Relaxed structures: P6322 BaAl2O4(10-10) on I-42d SiO2(101)

2 cells of BaAl2O4(10-10) on 4 of SiO2(101), with [1-213] along [010]; the film is strained by −1.8% and −5.0% in the plane and +3.2% along its normal. The learned potential PET-MAD placed the film on the substrate, for up to three pairs of terminations. DFT then relaxed up to 6 Å on each side of the interface, with the rest of the substrate held and the rest of the film rigid, and the same atoms of each slab alone.

The interface (Al40Ba20O160Si40), relaxed in r2SCAN+rVV10:
260
Lattice="-9.7713 0 0 -4.8856 -8.7825 0 0 0 57.6" pbc="T T F"
O -11.187 -6.924 6.834
O -6.301 -6.924 6.834
O -13.123 -8.435 8.147
O -8.237 -8.435 8.147
Si -11.746 -7.492 8.129
Si -6.86 -7.492 8.129
O -10.792 -8.552 9.026
O -5.907 -8.552 9.026
Si -9.273 -0.116 9.218
Si -4.388 -0.116 9.218
O -12.079 -6.423 9.39
O -7.193 -6.423 9.39
O -9.215 -1.656 9.731
O -4.329 -1.656 9.731
O -13.736 -7.893 10.825
O -8.851 -7.893 10.825
Si -12.434 -6.691 10.897
Si -7.548 -6.691 10.897
O -11.158 -3.329 10.907
O -6.272 -3.329 10.907
Si -9.934 -2.278 11.06
Si -5.048 -2.278 11.06
O -7.99 -5.33 11.629
O -3.104 -5.33 11.629
O -11.269 -7.283 11.849
O -6.383 -7.283 11.849
O -5.637 -0.977 11.842
O -0.752 -0.977 11.842
Si -7.429 -3.827 11.948
Si -2.543 -3.827 11.948
O -8.734 -2.9 11.919
O -3.848 -2.9 11.919
Si -10.018 -8.256 12.033
Si -5.133 -8.256 12.033
O -14.13 -8.075 13.428
O -9.244 -8.075 13.428
O -11.687 -3.684 13.428
O -6.801 -3.684 13.428
Si -9.771 -8.154 14.951
Si -4.886 -8.154 14.951
O -8.55 -4.814 15.02
O -3.664 -4.814 15.02
Si -7.329 -3.762 14.951
Si -2.443 -3.762 14.951
O -6.107 -0.422 15.02
O -1.221 -0.422 15.02
O -10.299 -6.716 15.458
O -5.413 -6.716 15.458
O -7.856 -2.325 15.458
O -2.97 -2.325 15.458
O -13.435 -8.618 15.896
O -8.55 -8.618 15.896
O -10.993 -4.227 15.896
O -6.107 -4.227 15.896
Si -9.771 -5.279 15.966
Si -4.886 -5.279 15.966
Si -7.329 -0.887 15.966
Si -2.443 -0.887 15.966
O -9.244 -5.357 17.488
O -4.359 -5.357 17.488
O -6.801 -0.966 17.488
O -1.916 -0.966 17.488
Si -9.771 -5.436 19.011
Si -4.886 -5.436 19.011
Si -7.328 -1.044 19.011
Si -2.443 -1.044 19.011
O -10.993 -6.487 19.08
O -6.107 -6.487 19.08
O -8.55 -2.096 19.08
O -3.664 -2.096 19.08
O -12.741 -8.389 19.518
O -7.856 -8.389 19.518
O -10.299 -3.998 19.518
O -5.413 -3.998 19.518
Si -12.214 -6.952 20.026
Si -7.329 -6.952 20.026
O -8.55 -5.901 19.956
O -3.664 -5.901 19.956
Si -9.771 -2.561 20.026
Si -4.886 -2.561 20.026
O -6.107 -1.509 19.956
O -1.221 -1.509 19.956
O -11.687 -7.03 21.548
O -6.801 -7.03 21.548
O -9.244 -2.639 21.548
O -4.359 -2.639 21.548
O -8.659 -7.886 23.145
Si -7.148 -7.324 23.085
Si -12.102 -7.188 23.101
Si -9.11 -2.897 23.117
O -13.535 -7.91 23.229
O -7.603 -3.428 23.24
Si -4.292 -2.804 23.15
O -10.129 -4.035 23.642
O -2.756 -3.063 23.574
O -6.229 -8.471 23.737
O -12.2 -5.691 23.667
O -5.161 -4.063 23.668
O -6.998 -5.951 23.907
O -4.785 -1.468 23.908
O -11.076 -8.077 23.978
O -9.331 -1.575 24.014
Si -6.676 -4.388 24.122
Si -14.488 -8.772 24.213
Si -9.595 -8.67 24.196
Si -11.642 -4.272 24.154
O -8.968 -8.489 25.72
O -9.928 -6.155 25.748
O -7.008 -4.048 25.672
O -14.339 -8.396 25.771
O -11.7 -4.321 25.785
Si -8.983 -7.117 26.633
O -12.352 -6.842 26.637
Si -11.24 -5.677 26.579
O -5.065 -5.546 26.8
Si -13.188 -8.235 26.942
O -7.58 -6.331 26.883
Si -6.522 -5.021 26.901
O -7.413 -0.76 26.978
Ba -9.56 -2.917 27.916
O -10.748 -5.289 28.048
O -9.481 -7.533 28.128
O -6.747 -4.053 28.226
Ba -5.449 -1.504 28.263
O -13.948 -8.018 28.387
O -2.519 -2.863 28.429
Ba -3.61 -5.144 28.779
Ba -6.988 -7.892 28.999
Al -9.886 -6.241 29.585
O -8.79 -4.86 29.817
O -0.787 -1.122 29.822
Al -7.101 -4.531 29.913
O -7.899 -1.447 29.902
Al -9.071 -0.185 29.889
Al -2.219 -2.16 29.954
O -6.082 -5.921 30.224
O -3.562 -1.091 30.224
O -11.369 -6.07 30.487
O -9.002 -7.293 30.878
O -6.662 -3.492 31.239
O -14.16 -7.912 31.281
O -1.857 -3.11 31.369
Al -4.991 -6.274 31.542
O -3.772 -5.043 31.547
Al -7.224 -1.86 31.454
Al -4.329 -0.144 31.451
Al -11.809 -4.816 31.595
O -5.952 -0.7 31.625
Ba -8.363 -5.537 32.909
O -8.043 -1.68 33.011
Ba -0.982 -1.146 32.993
O -3.684 -0.597 33.031
Ba -12.036 -7.717 33.14
O -5.68 -6.008 33.101
Ba -4.703 -3.216 33.146
O -11.154 -5.193 33.167
Al -8.602 -8.589 34.589
O -7.128 -7.731 34.614
Al -5.65 -6.878 34.588
Al -11.045 -4.198 34.589
O -9.571 -3.339 34.614
Al -8.093 -2.487 34.588
O -14.232 -8.142 34.666
O -9.794 -7.328 34.667
O -6.904 -3.75 34.666
O -2.465 -2.937 34.667
O -5.65 -5.911 36.039
O -11.04 -5.164 36.04
O -8.093 -1.52 36.039
O -3.712 -0.773 36.04
Al -13.462 -8.633 36.146
Al -10.564 -6.835 36.147
Al -6.133 -4.242 36.146
Al -3.235 -2.443 36.147
O -12.016 -7.73 36.203
O -4.687 -3.339 36.203
Ba -7.127 -7.733 37.637
Ba -9.569 -3.341 37.637
O -14.208 -8.248 37.678
O -9.818 -7.221 37.68
Ba -3.462 -5.538 37.727
O -6.88 -3.857 37.678
O -2.49 -2.83 37.68
Ba -5.905 -1.147 37.727
Al -9.824 -6.394 39.22
O -8.35 -5.535 39.245
Al -6.871 -4.683 39.219
Al -2.495 -2.003 39.22
O -1.021 -1.144 39.245
Al -9.314 -0.291 39.219
O -5.682 -5.946 39.297
O -11.015 -5.133 39.298
O -8.125 -1.555 39.297
O -3.687 -0.741 39.298
O -14.2 -8.107 40.669
O -9.819 -7.36 40.671
O -6.872 -3.716 40.669
O -2.491 -2.969 40.671
Al -4.912 -6.438 40.777
O -3.466 -5.534 40.834
Al -11.785 -4.639 40.778
Al -7.355 -2.047 40.777
O -5.909 -1.143 40.834
Al -4.457 -0.248 40.778
O -5.658 -6.052 42.309
Ba -8.348 -5.537 42.268
O -11.04 -5.025 42.311
O -8.101 -1.661 42.309
Ba -1.02 -1.146 42.268
O -3.711 -0.634 42.311
Ba -12.012 -7.734 42.358
Ba -4.683 -3.342 42.358
Al -8.602 -8.589 43.851
O -14.232 -8.142 43.927
O -7.128 -7.731 43.876
O -9.794 -7.328 43.929
Al -5.65 -6.878 43.85
Al -11.045 -4.198 43.851
O -6.904 -3.75 43.927
O -9.571 -3.339 43.876
O -2.465 -2.937 43.929
Al -8.093 -2.487 43.85
O -12.017 -7.725 45.331
O -5.677 -5.912 45.304
O -11.009 -5.161 45.308
O -4.689 -3.334 45.331
O -8.12 -1.521 45.304
O -3.681 -0.769 45.308
Al -13.469 -8.625 45.413
Al -10.556 -6.841 45.414
Al -6.14 -4.234 45.413
Al -3.227 -2.45 45.414
Ba -3.461 -5.539 46.795
Ba -5.904 -1.148 46.795
Ba -7.127 -7.733 46.915
Ba -9.57 -3.342 46.915
O -14.112 -8.168 46.97
O -9.916 -7.302 46.974
O -6.784 -3.777 46.97
O -2.588 -2.911 46.974
O -8.351 -5.536 48.13
O -1.023 -1.144 48.13
Al -9.801 -6.403 48.504
Al -6.897 -4.675 48.501
Al -2.472 -2.011 48.504
Al -9.34 -0.284 48.501
O -5.533 -5.772 48.649
O -7.976 -1.381 48.649
O -11.169 -5.312 48.655
O -3.84 -0.921 48.655
O -4.593 -8.122 49.93
O -9.646 -7.346 49.934
O -7.036 -3.731 49.93
O -2.318 -2.954 49.934
Al -4.654 -6.454 49.955
Al -12.042 -4.622 49.961
Al -7.097 -2.063 49.955
Al -4.713 -0.231 49.961
O -3.467 -5.534 50.712
O -5.91 -1.143 50.712
